Relaxed point defects in Ba2Y2O5 (C2/m)

Each is one defect in a periodic cell, named by the atoms that it adds and removes. Nearby atoms may have rearranged, and its site needn't be the most stable one. Unless it was free, the lattice is the bulk crystal's, which may come from another functional.

Li in place of one Y atom (Ba16LiO40Y15, charge -2), loosely relaxed in r2SCAN:
72
Lattice="3.9297 -8.5982 -5.8923 -3.9297 -8.5982 5.8923 -12.3456 0 0.0025" pbc="T T T"
Ba -3.949 -8.599 -5.761
O 1.188 -8.595 -4.42
O -4.707 -10.74 -4.277
O -4.706 -6.452 -4.278
O -7.925 -10.801 -3.64
O -1.89 -8.6 -3.637
O -7.927 -6.404 -3.636
Y -2.481 -10.743 -3.449
Y -2.481 -6.457 -3.448
Li -8.446 -8.581 -3.047
Y -5.978 -10.737 -2.465
Y 0.298 -8.599 -2.486
Y -5.974 -6.461 -2.463
Y 0.241 -12.902 -2.426
Y 0.239 -4.297 -2.426
O -0.41 -10.739 -2.261
O -0.411 -6.459 -2.261
O -6.572 -12.92 -2.238
O -6.573 -4.279 -2.239
O -6.429 -8.598 -2.147
O -9.858 -12.933 -1.614
O -3.676 -10.778 -1.609
O -9.906 -8.602 -1.621
O -3.676 -6.429 -1.609
O -9.858 -4.278 -1.614
Ba -10.622 -10.733 -0.173
Ba -4.482 -8.602 -0.163
Ba -10.624 -6.469 -0.171
Ba -10.686 -15.088 -0.118
Ba -4.445 -12.923 -0.139
Ba -4.443 -4.277 -0.138
Ba -10.685 -2.113 -0.121
O -6.202 -15.04 -0.03
O -12.327 -12.887 -0.015
O -6.168 -10.776 0.016
O -12.325 -8.6 0.045
O -6.167 -6.421 0.016
O -12.326 -4.315 -0.015
O -6.201 -2.16 -0.029
Ba -7.855 -12.904 0.13
Ba -1.67 -10.758 0.132
Ba -7.852 -8.599 0.068
Ba -1.671 -6.439 0.131
Ba -7.854 -4.291 0.129
Ba -1.629 -15.198 0.274
Ba -1.625 -1.995 0.28
O -2.457 -12.906 1.629
O -8.639 -10.74 1.61
O -2.433 -8.594 1.576
O -8.639 -6.45 1.61
O -2.456 -4.286 1.629
O -11.899 -10.756 2.24
O -5.769 -8.6 2.235
O -11.899 -6.445 2.242
O -5.752 -12.917 2.25
O -5.75 -4.283 2.251
Y -12.559 -12.916 2.428
Y -6.39 -10.759 2.443
Y -12.558 -8.601 2.414
Y -6.391 -6.439 2.441
Y -12.558 -4.284 2.427
Y -9.868 -10.756 3.439
Y -3.713 -8.599 3.4
Y -9.869 -6.443 3.438
O -4.345 -10.767 3.581
O -10.527 -8.599 3.605
O -4.344 -6.43 3.58
O -7.613 -10.762 4.277
O -13.765 -8.603 4.261
O -7.613 -6.443 4.277
O -3.981 -8.598 5.6
Ba -8.493 -8.601 5.684

Li in place of one Y atom (Ba16LiO40Y15), loosely relaxed in r2SCAN:
72
Lattice="3.9297 -8.5982 -5.8923 -3.9297 -8.5982 5.8923 -12.3456 0 0.0025" pbc="T T T"
Ba -3.984 -8.558 -5.676
O -4.733 -6.326 -4.26
O -4.774 -10.752 -4.249
O 1.19 -8.569 -4.182
O -8.037 -10.557 -3.621
O -2.017 -8.554 -3.566
O -7.991 -6.433 -3.554
Li -7.937 -8.438 -3.456
Y -2.574 -10.771 -3.44
Y -2.566 -6.339 -3.437
Y -0.071 -8.564 -2.483
Y 0.193 -4.24 -2.455
Y 0.152 -12.926 -2.424
Y -5.959 -6.37 -2.416
O -6.608 -12.887 -2.308
Y -5.952 -10.709 -2.35
O -0.547 -10.759 -2.239
O -8.454 -10.617 -2.181
O -6.36 -8.538 -2.233
O -0.527 -6.367 -2.22
O -6.629 -4.209 -2.237
O -9.982 -13.096 -1.598
O -3.739 -10.767 -1.577
O -3.714 -6.315 -1.571
O -9.918 -4.229 -1.616
O -11.938 -8.57 -0.251
Ba -10.668 -10.844 -0.199
Ba -4.454 -8.529 -0.166
Ba -10.698 -15.073 -0.084
Ba -4.466 -12.932 -0.132
Ba -10.704 -6.303 -0.096
Ba -4.506 -4.19 -0.116
Ba -10.68 -2.105 -0.129
O -6.224 -14.997 -0.009
O -12.361 -12.88 0.049
O -6.148 -10.692 0.049
Ba -7.877 -8.606 -0.01
O -6.229 -6.419 -0.009
O -6.229 -2.11 0.027
Ba -7.863 -12.823 0.091
Ba -7.884 -4.278 0.136
O -12.333 -4.214 0.116
Ba -1.711 -10.773 0.171
Ba -1.721 -6.312 0.184
Ba -1.658 -15.197 0.319
Ba -1.704 -1.958 0.27
O -2.502 -12.884 1.629
O -8.683 -10.661 1.574
O -2.339 -8.541 1.552
O -8.699 -6.489 1.59
O -2.512 -4.21 1.654
O -5.781 -12.842 2.234
O -11.932 -10.707 2.196
O -5.765 -8.571 2.185
O -11.983 -6.401 2.246
O -5.827 -4.3 2.253
Y -6.417 -10.699 2.437
Y -6.451 -6.456 2.44
Y -12.578 -12.893 2.45
Y -12.567 -8.571 2.496
Y -12.637 -4.243 2.536
Y -9.888 -10.694 3.426
Y -3.706 -8.574 3.418
Y -9.888 -6.426 3.455
O -4.371 -10.718 3.601
O -4.402 -6.444 3.609
O -10.573 -8.561 3.677
O -7.66 -10.68 4.277
O -13.785 -8.617 4.276
O -7.662 -6.466 4.282
Ba -8.5 -8.563 5.748
O -3.979 -8.599 5.66

Li in place of one Y atom (Ba16LiO40Y15, charge -1, atomic moments summing to 0.9 μB), loosely relaxed in r2SCAN:
72
Lattice="3.9297 -8.5982 -5.8923 -3.9297 -8.5982 5.8923 -12.3456 0 0.0025" pbc="T T T"
Ba -3.987 -8.557 -5.689
O -4.767 -10.752 -4.25
O -4.741 -6.345 -4.253
O 1.178 -8.556 -4.171
O -7.897 -10.638 -3.839
O -2.028 -8.562 -3.569
O -7.988 -6.443 -3.573
Li -7.919 -8.538 -3.513
Y -2.61 -10.77 -3.422
Y -2.574 -6.341 -3.442
Y -0.09 -8.567 -2.476
Y 0.157 -12.917 -2.433
Y -6.059 -10.707 -2.389
Y -5.974 -6.377 -2.412
Y 0.181 -4.253 -2.445
O -6.585 -12.908 -2.261
O -0.556 -10.756 -2.228
O -6.367 -8.53 -2.218
O -0.541 -6.381 -2.223
O -6.634 -4.214 -2.242
O -8.447 -10.712 -1.734
O -10.013 -13.127 -1.624
O -3.732 -10.767 -1.561
O -3.72 -6.303 -1.574
O -9.901 -4.284 -1.629
Ba -10.678 -10.849 -0.208
O -11.972 -8.572 -0.221
Ba -4.458 -8.542 -0.182
Ba -10.637 -2.115 -0.204
Ba -10.687 -15.073 -0.09
Ba -4.481 -12.913 -0.141
Ba -10.706 -6.313 -0.091
Ba -4.502 -4.17 -0.121
O -6.222 -15.014 0.006
O -0.034 -12.894 0.034
Ba -7.887 -8.646 -0.002
O -6.224 -6.403 -0.004
O -12.351 -4.24 0.014
O -6.245 -2.103 -0.002
Ba -7.878 -12.793 0.108
O -6.103 -10.691 0.106
Ba -7.882 -4.284 0.136
Ba -1.714 -10.771 0.184
Ba -1.727 -6.272 0.204
Ba -1.661 -15.187 0.3
Ba -1.636 -1.933 0.282
O -2.343 -8.526 1.54
O -2.505 -12.892 1.628
O -8.683 -10.669 1.607
O -8.702 -6.467 1.596
O -2.512 -4.151 1.644
O -5.788 -12.845 2.25
O -11.951 -10.708 2.227
O -5.76 -8.563 2.197
O -11.967 -6.372 2.237
O -5.841 -4.289 2.244
Y -12.579 -12.91 2.443
Y -6.455 -6.454 2.423
Y -6.406 -10.691 2.454
Y -12.56 -8.544 2.463
Y -12.61 -4.136 2.576
Y -9.903 -10.693 3.434
Y -3.705 -8.554 3.4
Y -9.891 -6.423 3.457
O -4.349 -10.71 3.576
O -4.402 -6.427 3.574
O -10.579 -8.557 3.666
O -13.774 -8.576 4.248
O -7.653 -10.675 4.295
O -7.658 -6.471 4.278
O -3.972 -8.556 5.626
Ba -8.489 -8.571 5.748
